Relaxed point defects in CmBN2 (R-3c)

Each is one defect in a periodic cell, named by the atoms that it adds and removes. Nearby atoms may have rearranged, and its site needn't be the most stable one. Unless it was free, the lattice is the bulk crystal's, which may come from another functional.

One N vacancy (B24Cm24N47, net moment 1 μB), relaxed in r2SCAN:
95
Lattice="6.0243 -3.4782 -9.1037 0 6.9563 -9.1037 0 0 27.3111" pbc="T T T"
N 5.293 2.195 -13.138
B 4.579 3.474 -13.112
Cm 5.46 0.073 -11.87
B 5.288 2.252 -9.7
N 4.536 3.513 -9.733
N 4.55 0.978 -9.648
Cm 2.766 4.726 -8.434
N 0.764 5.647 -7.5
B 5.367 -2.231 -7.446
N 4.628 -0.959 -7.371
Cm 3.243 1.239 -7.325
N 5.293 2.18 -6.309
B 4.579 3.459 -6.282
N 3.111 3.457 -6.223
N 2.906 -0.029 -5.116
Cm 5.457 0.052 -5.042
N 5.275 -2.198 -4.026
N 1.455 4.433 -3.958
B 0.731 5.711 -4.014
Cm 2.668 2.161 -3.882
B 5.285 2.24 -2.872
N 4.536 3.504 -2.932
Cm 3.34 -1.283 -2.757
N 4.556 0.962 -2.823
N 1.461 0.042 -1.912
B 0.69 1.272 -1.791
N 1.432 2.539 -1.69
Cm 2.79 4.697 -1.602
B 5.3 -2.201 -0.557
N 0.726 5.684 -0.62
N 4.563 -0.923 -0.469
Cm 3.153 1.194 -0.456
N 5.278 2.172 0.551
Cm 0.557 3.542 0.648
N 3.099 3.468 0.61
B 4.568 3.454 0.553
B 1.499 -0.042 1.459
N 0.824 1.252 1.553
Cm 5.547 0.042 1.787
N 5.271 -2.206 2.787
B 0.729 5.698 2.834
N 1.464 4.424 2.881
Cm 2.648 2.177 2.953
N 4.54 0.932 3.945
B 5.277 2.212 3.919
N 4.529 3.474 3.933
Cm 3.363 -1.333 4.139
N 1.489 0.013 5.058
B 0.716 1.253 5.096
N 1.451 2.529 5.141
Cm 2.772 4.717 5.188
B 5.313 -2.216 6.231
N 0.725 5.677 6.228
N 4.58 -0.939 6.287
Cm 3.247 1.236 6.338
N 5.285 2.205 7.344
N 3.095 3.475 7.424
B 4.565 3.482 7.364
Cm 0.542 3.544 7.481
B 1.439 0.008 8.518
N 0.743 1.299 8.52
N 2.91 0.008 8.552
Cm 5.483 0.067 8.615
N 5.262 -2.209 9.606
Cm 2.725 2.207 9.728
N 1.473 4.442 9.704
B 0.719 5.709 9.663
N 4.575 0.959 10.839
B 5.325 2.226 10.786
N 4.588 3.489 10.766
Cm 3.337 -1.29 10.891
N 1.483 -0.003 11.926
B 0.718 1.242 11.923
N 1.463 2.513 11.953
Cm 2.811 4.712 12.014
N 0.716 5.644 12.986
B 5.304 -2.239 13.055
N 4.574 -0.96 13.104
Cm 3.255 1.234 13.15
N 3.108 3.477 14.236
Cm 0.564 3.534 14.291
B 1.443 0 15.346
N 0.752 1.289 15.318
N 2.912 -0.002 15.386
N 5.249 -2.184 16.432
B 0.723 5.733 16.421
N 1.461 4.461 16.502
Cm 2.692 2.214 16.571
Cm 3.326 -1.265 17.702
N 1.471 0.009 18.734
B 0.705 1.253 18.744
N 1.446 2.525 18.789
Cm 0.565 3.518 21.128
B 1.435 -0.031 22.137
N 0.745 1.258 22.116
